Relaxed structures: P63mc BeO(10-10) on R-3m KLuS2(10-14)

6 cells of BeO(10-10) on 2 of KLuS2(10-14), with [1-210] along [1-210]; the film is strained by −2.1% and −2.6% in the plane and +1.0% along its normal. The learned potential PET-MAD placed the film on the substrate, for up to three pairs of terminations. DFT then relaxed up to 6 Å on each side of the interface, with the rest of the substrate held and the rest of the film rigid, and the same atoms of each slab alone.

The interface (84 Be, 14 K, 14 Lu, 84 O and 28 S atoms), relaxed in r2SCAN+rVV10:
224
Lattice="7.8564 0 0 0 8.5538 0 0 0 48" pbc="T T F"
S 1.967 0.157 6.709
S 5.896 0.157 6.709
K 0.007 6.213 6.71
K 3.935 6.213 6.71
Lu 0.001 1.848 7.131
Lu 3.929 1.848 7.131
S 1.968 3.73 7.087
S 5.896 3.73 7.087
S 0.002 1.951 9.706
S 3.93 1.951 9.706
Lu 1.965 3.833 9.772
Lu 5.893 3.833 9.772
K 1.967 8.043 9.766
K 5.895 8.043 9.766
S 0.001 5.646 9.955
S 3.929 5.646 9.955
S 1.964 3.783 12.483
S 5.892 3.783 12.483
K 0 1.338 12.675
K 3.928 1.338 12.675
Lu 0 5.615 12.675
Lu 3.928 5.615 12.675
S 1.964 7.447 12.867
S 5.892 7.447 12.867
S 0 5.587 15.367
S 3.928 5.587 15.367
K 1.964 3.142 15.559
K 5.892 3.142 15.559
Lu 1.964 7.419 15.559
Lu 5.892 7.419 15.559
S 0 0.697 15.751
S 3.928 0.697 15.751
S 1.964 7.391 18.251
S 5.892 7.391 18.251
Lu 0 0.669 18.443
Lu 3.928 0.669 18.443
K 0 4.946 18.443
K 3.928 4.946 18.443
S 1.964 2.501 18.635
S 5.892 2.501 18.635
S 0.002 0.628 21.118
S 3.93 0.643 21.097
Lu 1.942 2.456 21.332
Lu 5.918 2.455 21.332
K 1.942 6.721 21.295
K 5.918 6.721 21.296
S 3.93 4.264 21.51
S 0.002 4.253 21.614
K 3.931 8.54 24.016
K 0.004 0.01 24.142
S 1.972 2.395 24.085
S 5.891 2.394 24.085
Lu 3.932 4.314 24.151
S 1.944 6.117 24.318
S 5.92 6.117 24.319
Lu 0.004 4.289 24.425
O 1.262 4.003 26.441
O 3.935 3.998 26.362
O 6.608 4.002 26.441
Be 1.373 6.743 26.419
Be 6.497 6.743 26.42
Be 1.346 2.446 26.48
Be 6.523 2.446 26.482
O 1.32 8.288 26.461
O 3.935 8.269 26.51
O 6.55 8.287 26.462
Be 3.935 2.481 26.664
Be 3.935 6.782 26.711
O 0.007 1.872 27.14
O 0.007 6.158 27.144
Be 0.007 0.222 27.165
Be 2.607 0.238 27.177
Be 5.263 0.238 27.178
O 2.628 1.887 27.228
O 5.242 1.887 27.229
Be 0.007 4.547 27.25
Be 2.588 4.54 27.16
Be 5.281 4.54 27.16
O 2.629 6.14 27.263
O 5.241 6.14 27.264
Be 0.007 6.691 28.75
Be 0.007 2.395 28.766
Be 2.616 2.401 28.813
Be 5.254 2.401 28.814
O 0.007 4.017 28.79
O 2.627 4.015 28.757
O 5.243 4.015 28.757
Be 2.612 6.686 28.82
Be 5.258 6.685 28.82
O 0.007 8.3 28.782
O 2.623 8.298 28.798
O 5.247 8.298 28.798
Be 1.312 0.253 29.567
Be 3.935 0.254 29.57
Be 6.558 0.253 29.567
O 1.309 1.883 29.577
O 3.935 1.886 29.587
O 6.562 1.883 29.577
Be 1.319 4.536 29.571
Be 3.935 4.536 29.56
Be 6.551 4.536 29.571
O 1.305 6.154 29.581
O 3.935 6.156 29.596
O 6.565 6.154 29.582
Be 1.316 2.403 31.139
Be 3.935 2.403 31.139
Be 6.554 2.403 31.139
O 1.316 4.019 31.127
O 3.935 4.019 31.127
O 6.554 4.019 31.127
Be 1.316 6.679 31.139
Be 3.935 6.679 31.139
Be 6.554 6.679 31.139
O 1.316 8.296 31.127
O 3.935 8.296 31.127
O 6.554 8.296 31.127
Be 0.007 0.265 31.926
Be 2.626 0.265 31.926
Be 5.245 0.265 31.926
O 0.007 1.882 31.938
O 2.626 1.882 31.938
O 5.245 1.882 31.938
Be 0.007 4.542 31.926
Be 2.626 4.542 31.926
Be 5.245 4.542 31.926
O 0.007 6.159 31.938
O 2.626 6.159 31.938
O 5.245 6.159 31.938
Be 0.007 2.403 33.492
Be 2.626 2.403 33.492
Be 5.244 2.403 33.492
O 0.007 4.019 33.48
O 2.626 4.019 33.48
O 5.245 4.019 33.48
Be 0.007 6.679 33.492
Be 2.626 6.679 33.492
Be 5.244 6.679 33.492
O 0.007 8.296 33.48
O 2.626 8.296 33.48
O 5.245 8.296 33.48
Be 1.316 0.265 34.278
Be 3.935 0.265 34.278
Be 6.554 0.265 34.278
O 1.316 1.882 34.291
O 3.935 1.882 34.291
O 6.554 1.882 34.291
Be 1.316 4.542 34.278
Be 3.935 4.542 34.278
Be 6.554 4.542 34.278
O 1.316 6.159 34.291
O 3.935 6.159 34.291
O 6.554 6.159 34.291
Be 1.316 2.403 35.844
Be 3.935 2.403 35.844
Be 6.554 2.403 35.844
O 1.316 4.019 35.832
O 3.935 4.019 35.832
O 6.554 4.019 35.832
Be 1.316 6.679 35.844
Be 3.935 6.679 35.844
Be 6.554 6.679 35.844
O 1.316 8.296 35.832
O 3.935 8.296 35.832
O 6.554 8.296 35.832
Be 0.007 0.265 36.631
Be 2.626 0.265 36.631
Be 5.245 0.265 36.631
O 0.007 1.882 36.643
O 2.626 1.882 36.643
O 5.245 1.882 36.643
Be 0.007 4.542 36.631
Be 2.626 4.542 36.631
Be 5.245 4.542 36.631
O 0.007 6.159 36.643
O 2.626 6.159 36.643
O 5.245 6.159 36.643
Be 0.007 2.393 38.204
Be 2.626 2.393 38.204
Be 5.245 2.393 38.204
O 0.007 4.018 38.181
O 2.626 4.018 38.181
O 5.244 4.018 38.181
Be 0.007 6.67 38.204
Be 2.626 6.67 38.204
Be 5.245 6.67 38.204
O 0.007 8.294 38.181
O 2.626 8.294 38.181
O 5.244 8.294 38.181
Be 1.316 0.277 38.935
Be 3.935 0.277 38.935
Be 6.554 0.277 38.935
Be 1.316 4.553 38.935
Be 3.935 4.553 38.935
Be 6.554 4.553 38.935
O 1.316 1.88 38.987
O 3.935 1.88 38.987
O 6.554 1.88 38.987
O 1.316 6.157 38.987
O 3.935 6.157 38.987
O 6.554 6.157 38.987
O 1.315 4.017 40.547
O 3.934 4.017 40.547
O 6.553 4.017 40.547
O 1.315 8.294 40.547
O 3.934 8.294 40.547
O 6.553 8.294 40.547
Be 1.314 2.394 40.641
Be 3.933 2.394 40.641
Be 6.552 2.394 40.641
Be 1.314 6.67 40.641
Be 3.933 6.67 40.641
Be 6.552 6.67 40.641
Be 0.006 0.402 41.068
Be 2.625 0.402 41.068
Be 5.243 0.402 41.068
Be 0.006 4.679 41.068
Be 2.625 4.679 41.068
Be 5.243 4.679 41.068
O 0.004 1.87 41.322
O 2.623 1.87 41.322
O 5.242 1.87 41.322
O 0.004 6.146 41.322
O 2.623 6.146 41.322
O 5.242 6.146 41.322

The strained slab of P63mc BeO(10-10) alone (84 Be and 84 O atoms), relaxed in r2SCAN+rVV10:
168
Lattice="7.8564 0 0 0 8.5538 0 0 0 28" pbc="T T F"
O 1.318 3.998 6.552
O 3.937 3.998 6.552
O 6.556 3.998 6.552
O 1.318 8.275 6.552
O 3.937 8.275 6.552
O 6.556 8.275 6.552
Be 1.318 2.532 6.794
Be 3.937 2.532 6.794
Be 6.556 2.532 6.794
Be 1.318 6.809 6.794
Be 3.937 6.809 6.794
Be 6.556 6.809 6.794
Be 0.009 0.247 7.225
Be 2.628 0.247 7.225
Be 5.246 0.247 7.225
Be 0.009 4.524 7.225
Be 2.628 4.524 7.225
Be 5.246 4.524 7.225
O 0.009 1.874 7.321
O 2.628 1.874 7.321
O 5.247 1.874 7.321
O 0.009 6.151 7.321
O 2.628 6.151 7.321
O 5.247 6.151 7.321
Be 0.009 2.403 8.938
Be 2.628 2.403 8.938
Be 5.247 2.403 8.938
O 0.009 4.01 8.891
O 2.628 4.009 8.891
O 5.247 4.009 8.891
Be 0.009 6.68 8.938
Be 2.628 6.68 8.938
Be 5.247 6.68 8.938
O 0.009 8.286 8.891
O 2.628 8.286 8.891
O 5.247 8.286 8.891
Be 1.319 0.242 9.674
Be 3.938 0.242 9.674
Be 6.556 0.242 9.674
O 1.319 1.871 9.699
O 3.938 1.871 9.699
O 6.556 1.871 9.699
Be 1.319 4.519 9.674
Be 3.938 4.519 9.674
Be 6.556 4.519 9.674
O 1.319 6.148 9.699
O 3.938 6.148 9.699
O 6.556 6.148 9.699
O 1.319 4.01 11.242
O 3.938 4.01 11.242
O 6.557 4.01 11.242
O 1.319 8.287 11.242
O 3.938 8.287 11.242
O 6.557 8.287 11.242
Be 1.319 2.393 11.254
Be 3.938 2.393 11.254
Be 6.557 2.393 11.254
Be 1.319 6.67 11.254
Be 3.938 6.67 11.254
Be 6.557 6.67 11.254
Be 0.01 0.255 12.041
Be 2.629 0.255 12.041
Be 5.247 0.255 12.041
Be 0.01 4.532 12.041
Be 2.629 4.532 12.041
Be 5.247 4.532 12.041
O 0.01 1.873 12.053
O 2.629 1.873 12.053
O 5.247 1.873 12.053
O 0.01 6.149 12.053
O 2.629 6.149 12.053
O 5.247 6.149 12.053
Be 0.01 2.393 13.607
Be 2.628 2.393 13.607
Be 5.247 2.393 13.607
O 0.01 4.01 13.595
O 2.629 4.01 13.595
O 5.247 4.01 13.595
Be 0.01 6.67 13.607
Be 2.628 6.67 13.607
Be 5.247 6.67 13.607
O 0.01 8.287 13.595
O 2.629 8.287 13.595
O 5.247 8.287 13.595
Be 1.319 0.255 14.393
Be 3.938 0.255 14.393
Be 6.557 0.255 14.393
O 1.319 1.873 14.406
O 3.938 1.873 14.406
O 6.557 1.873 14.406
Be 1.319 4.532 14.393
Be 3.938 4.532 14.393
Be 6.557 4.532 14.393
O 1.319 6.149 14.406
O 3.938 6.149 14.406
O 6.557 6.149 14.406
O 1.319 4.01 15.947
O 3.938 4.01 15.947
O 6.557 4.01 15.947
O 1.319 8.287 15.947
O 3.938 8.287 15.947
O 6.557 8.287 15.947
Be 1.319 2.393 15.96
Be 3.938 2.393 15.96
Be 6.557 2.393 15.96
Be 1.319 6.67 15.96
Be 3.938 6.67 15.96
Be 6.557 6.67 15.96
Be 0.01 0.255 16.746
Be 2.629 0.255 16.746
Be 5.247 0.255 16.746
Be 0.01 4.532 16.746
Be 2.629 4.532 16.746
Be 5.247 4.532 16.746
O 0.01 1.873 16.758
O 2.629 1.873 16.758
O 5.247 1.873 16.758
O 0.01 6.149 16.758
O 2.629 6.149 16.758
O 5.247 6.149 16.758
Be 0.01 2.384 18.319
Be 2.629 2.384 18.319
Be 5.247 2.384 18.319
O 0.01 4.008 18.296
O 2.628 4.008 18.296
O 5.247 4.008 18.296
Be 0.01 6.661 18.319
Be 2.629 6.661 18.319
Be 5.247 6.661 18.319
O 0.01 8.285 18.296
O 2.628 8.285 18.296
O 5.247 8.285 18.296
Be 1.319 0.267 19.05
Be 3.938 0.267 19.05
Be 6.557 0.267 19.05
O 1.319 1.87 19.102
O 3.938 1.87 19.102
O 6.557 1.87 19.102
Be 1.319 4.544 19.05
Be 3.938 4.544 19.05
Be 6.557 4.544 19.05
O 1.319 6.147 19.102
O 3.938 6.147 19.102
O 6.557 6.147 19.102
O 1.318 4.008 20.662
O 3.937 4.008 20.662
O 6.556 4.008 20.662
O 1.318 8.285 20.662
O 3.937 8.285 20.662
O 6.556 8.285 20.662
Be 1.317 2.384 20.757
Be 3.936 2.384 20.757
Be 6.554 2.384 20.757
Be 1.317 6.661 20.757
Be 3.936 6.661 20.757
Be 6.554 6.661 20.757
Be 0.009 0.393 21.183
Be 2.627 0.393 21.183
Be 5.246 0.393 21.183
Be 0.009 4.67 21.183
Be 2.627 4.67 21.183
Be 5.246 4.67 21.183
O 0.007 1.86 21.438
O 2.626 1.86 21.438
O 5.245 1.86 21.438
O 0.007 6.137 21.438
O 2.626 6.137 21.438
O 5.245 6.137 21.438
